Relaxed structures: R-3m LiRhO2(0001) on P-3c1 Mg4Nb2O9(0001)

6 cells of LiRhO2(0001) on 2 of Mg4Nb2O9(0001), with [10-10] along [11-20]; the film is strained by −2.2% and −2.2% in the plane and +2.1% along its normal. The learned potential PET-MAD placed the film on the substrate, for up to three pairs of terminations. DFT then relaxed up to 6 Å on each side of the interface, with the rest of the substrate held and the rest of the film rigid, and the same atoms of each slab alone.

The interface (24 Li, 24 Mg, 12 Nb, 102 O and 24 Rh atoms), relaxed in r2SCAN+rVV10:
186
Lattice="5.1378 0 0 0 8.899 0 0 0 51.84" pbc="T T F"
Mg 5.136 2.964 6.518
Mg 2.567 7.414 6.518
O 1.679 0.129 6.866
O 4.184 1.386 6.863
O 1.841 2.925 6.867
O 4.247 4.578 6.866
O 1.615 5.835 6.863
O 4.41 7.375 6.867
Nb 2.567 4.447 7.681
Nb 5.136 8.896 7.681
Mg 2.568 1.481 8.252
Mg 5.137 5.93 8.252
O 0.744 1.305 9.179
O 3.324 3.15 9.182
O 1.064 4.442 9.18
O 3.313 5.754 9.179
O 0.755 7.6 9.182
O 3.633 8.891 9.18
Mg 5.137 2.966 10.046
Mg 2.568 7.416 10.046
Nb 0 0 10.689
Nb 2.569 4.449 10.689
O 4.391 1.55 11.5
O 1.6 3.028 11.5
O 4.285 4.321 11.5
O 1.822 5.999 11.5
O 4.169 7.477 11.5
O 1.716 8.771 11.5
Mg 2.569 1.483 12.449
Mg 0 5.933 12.449
Mg 0 2.966 12.905
Mg 2.569 7.416 12.905
O 3.422 0.128 13.854
O 0.969 1.422 13.854
O 3.316 2.9 13.854
O 0.853 4.578 13.854
O 3.538 5.871 13.854
O 0.747 7.349 13.854
Nb 0 0 14.653
Nb 2.569 4.449 14.653
Mg 2.569 1.483 15.345
Mg 0 5.933 15.345
O 1.491 0 16.162
O 4.392 1.291 16.162
O 1.823 3.158 16.162
O 4.06 4.449 16.162
O 1.823 5.741 16.162
O 4.392 7.608 16.162
Mg 0 2.966 16.979
Mg 2.569 7.416 16.979
Nb 0 0 17.67
Nb 2.569 4.449 17.67
O 0.747 1.55 18.47
O 3.538 3.028 18.47
O 0.853 4.321 18.47
O 3.316 5.999 18.47
O 0.969 7.477 18.47
O 3.422 8.771 18.47
Mg 2.569 1.483 19.419
Mg 0 5.933 19.419
Mg 0 2.966 19.875
Mg 2.569 7.416 19.875
O 1.716 0.128 20.823
O 4.169 1.422 20.823
O 1.822 2.9 20.823
O 4.285 4.578 20.823
O 1.6 5.871 20.823
O 4.391 7.349 20.823
Nb 2.57 4.452 21.648
Nb 0 8.897 21.593
Mg 2.567 1.497 22.322
Mg 0.003 5.92 22.326
O 0.726 1.313 23.116
O 3.324 3.156 23.148
O 1.085 4.446 23.145
O 3.317 5.747 23.15
O 0.768 7.612 23.116
O 3.624 8.876 23.124
Mg 0.001 2.989 24.001
Mg 2.567 7.395 24.021
Nb 0.001 0.004 24.55
Nb 2.563 4.447 24.693
O 4.386 1.456 25.526
O 1.624 3.014 25.464
O 4.278 4.343 25.459
O 1.799 5.985 25.468
O 4.253 7.518 25.526
O 1.64 8.824 25.533
Mg 2.571 1.527 26.448
Mg 0 5.886 26.439
Li 5.122 3.003 26.63
Li 2.587 7.362 26.653
Li 0.041 8.877 26.993
O 3.429 2.874 28.02
O 0.794 4.484 28.008
O 3.501 5.975 28.027
O 3.465 0.025 28.079
O 0.936 1.454 28.052
O 0.875 7.395 28.063
Rh 0.012 2.958 29.14
Rh 2.577 4.443 29.053
Rh 2.608 1.475 29.226
Rh 0.015 5.927 29.196
Rh 2.61 7.411 29.184
Rh 0.043 8.892 29.251
O 4.255 4.415 30.239
O 4.341 1.49 30.326
O 1.724 3.008 30.258
O 1.773 5.898 30.267
O 4.301 7.426 30.334
O 1.747 8.868 30.351
Li 3.453 2.991 31.535
Li 0.919 4.437 31.524
Li 3.433 5.905 31.536
Li 0.878 1.493 31.568
Li 0.894 7.405 31.569
Li 3.447 8.882 31.582
O 2.599 1.476 32.81
O 0.03 2.959 32.81
O 2.599 4.442 32.81
O 0.03 5.926 32.81
O 2.599 7.409 32.81
O 0.03 8.892 32.81
Rh 4.312 1.476 33.931
Rh 1.744 2.959 33.931
Rh 4.312 4.442 33.931
Rh 1.744 5.926 33.931
Rh 4.312 7.409 33.931
Rh 1.744 8.892 33.931
O 0.888 1.476 35.053
O 3.457 2.959 35.053
O 0.888 4.442 35.053
O 3.457 5.926 35.053
O 0.888 7.409 35.053
O 3.457 8.892 35.053
Li 2.6 1.476 36.31
Li 0.031 2.959 36.31
Li 2.6 4.442 36.31
Li 0.031 5.926 36.31
Li 2.6 7.409 36.31
Li 0.031 8.892 36.31
O 4.312 1.476 37.566
O 1.743 2.959 37.566
O 4.312 4.442 37.566
O 1.743 5.926 37.566
O 4.312 7.409 37.566
O 1.743 8.892 37.566
Rh 0.887 1.476 38.688
Rh 3.456 2.959 38.688
Rh 0.887 4.442 38.688
Rh 3.456 5.926 38.688
Rh 0.887 7.409 38.688
Rh 3.456 8.892 38.688
O 2.6 1.476 39.809
O 0.032 2.959 39.809
O 2.6 4.442 39.809
O 0.032 5.926 39.809
O 2.6 7.409 39.809
O 0.032 8.892 39.809
Li 4.314 1.479 41.045
Li 4.314 4.446 41.045
Li 4.314 7.412 41.045
Li 1.734 2.958 41.056
Li 1.734 5.924 41.056
Li 1.734 8.89 41.056
O 0.914 1.477 42.277
O 3.426 2.959 42.309
O 0.914 4.444 42.277
O 3.426 5.925 42.309
O 0.914 7.41 42.277
O 3.426 8.892 42.309
Rh 2.606 1.477 43.447
Rh 0.023 2.96 43.387
Rh 2.606 4.443 43.447
Rh 0.023 5.927 43.387
Rh 2.606 7.409 43.447
Rh 0.023 8.893 43.387
O 4.335 1.477 44.507
O 4.335 4.443 44.507
O 4.335 7.409 44.507
O 1.71 2.959 44.577
O 1.71 5.925 44.577
O 1.71 8.892 44.577
Li 0.833 1.477 45.371
Li 0.833 4.443 45.371
Li 0.833 7.41 45.371

The strained slab of R-3m LiRhO2(0001) alone (24 Li, 48 O and 24 Rh atoms), relaxed in r2SCAN+rVV10:
96
Lattice="5.1378 0 0 0 8.899 0 0 0 32" pbc="T T F"
Li 1.774 2.959 6.908
Li 1.774 5.926 6.908
Li 1.774 8.892 6.908
O 0.94 1.476 7.717
O 0.94 4.442 7.717
O 0.94 7.409 7.717
O 3.443 2.959 7.782
O 3.443 5.925 7.782
O 3.443 8.892 7.782
Rh 0.036 2.959 8.849
Rh 0.036 5.925 8.849
Rh 0.036 8.892 8.849
Rh 2.623 1.476 8.892
Rh 2.623 4.442 8.892
Rh 2.623 7.408 8.892
O 4.351 1.476 9.98
O 1.735 2.959 10.01
O 4.351 4.442 9.98
O 1.735 5.925 10.01
O 4.351 7.408 9.98
O 1.735 8.892 10.01
Li 0.905 1.476 11.239
Li 0.905 4.442 11.239
Li 0.905 7.409 11.239
Li 3.457 2.959 11.256
Li 3.457 5.926 11.256
Li 3.457 8.892 11.256
O 2.608 1.475 12.499
O 0.039 2.958 12.499
O 2.608 4.442 12.499
O 0.039 5.925 12.499
O 2.608 7.408 12.499
O 0.039 8.891 12.499
Rh 4.322 1.475 13.621
Rh 1.753 2.958 13.621
Rh 4.322 4.441 13.621
Rh 1.753 5.925 13.621
Rh 4.322 7.408 13.621
Rh 1.753 8.891 13.621
O 0.897 1.475 14.742
O 3.466 2.958 14.742
O 0.897 4.442 14.742
O 3.466 5.925 14.742
O 0.897 7.408 14.742
O 3.466 8.891 14.742
Li 2.609 1.475 15.999
Li 0.04 2.958 15.999
Li 2.609 4.441 15.999
Li 0.04 5.925 15.999
Li 2.609 7.408 15.999
Li 0.04 8.891 15.999
O 4.321 1.475 17.256
O 1.752 2.958 17.256
O 4.321 4.442 17.256
O 1.752 5.925 17.256
O 4.321 7.408 17.256
O 1.752 8.891 17.256
Rh 0.896 1.475 18.377
Rh 3.465 2.958 18.377
Rh 0.896 4.441 18.377
Rh 3.465 5.925 18.377
Rh 0.896 7.408 18.377
Rh 3.465 8.891 18.377
O 2.61 1.475 19.499
O 0.041 2.958 19.499
O 2.61 4.442 19.499
O 0.041 5.925 19.499
O 2.61 7.408 19.499
O 0.041 8.891 19.499
Li 4.324 1.478 20.734
Li 1.743 2.957 20.746
Li 4.324 4.445 20.734
Li 1.743 5.923 20.746
Li 4.324 7.411 20.734
Li 1.743 8.889 20.746
O 0.923 1.476 21.966
O 3.435 2.958 21.998
O 0.923 4.443 21.966
O 3.435 5.924 21.998
O 0.923 7.409 21.966
O 3.435 8.891 21.998
Rh 2.615 1.476 23.136
Rh 0.032 2.959 23.076
Rh 2.615 4.442 23.136
Rh 0.032 5.926 23.076
Rh 2.615 7.409 23.136
Rh 0.032 8.892 23.076
O 4.345 1.476 24.196
O 4.345 4.442 24.196
O 4.345 7.408 24.196
O 1.719 2.958 24.266
O 1.719 5.924 24.266
O 1.719 8.891 24.266
Li 0.842 1.476 25.061
Li 0.842 4.442 25.061
Li 0.842 7.409 25.061
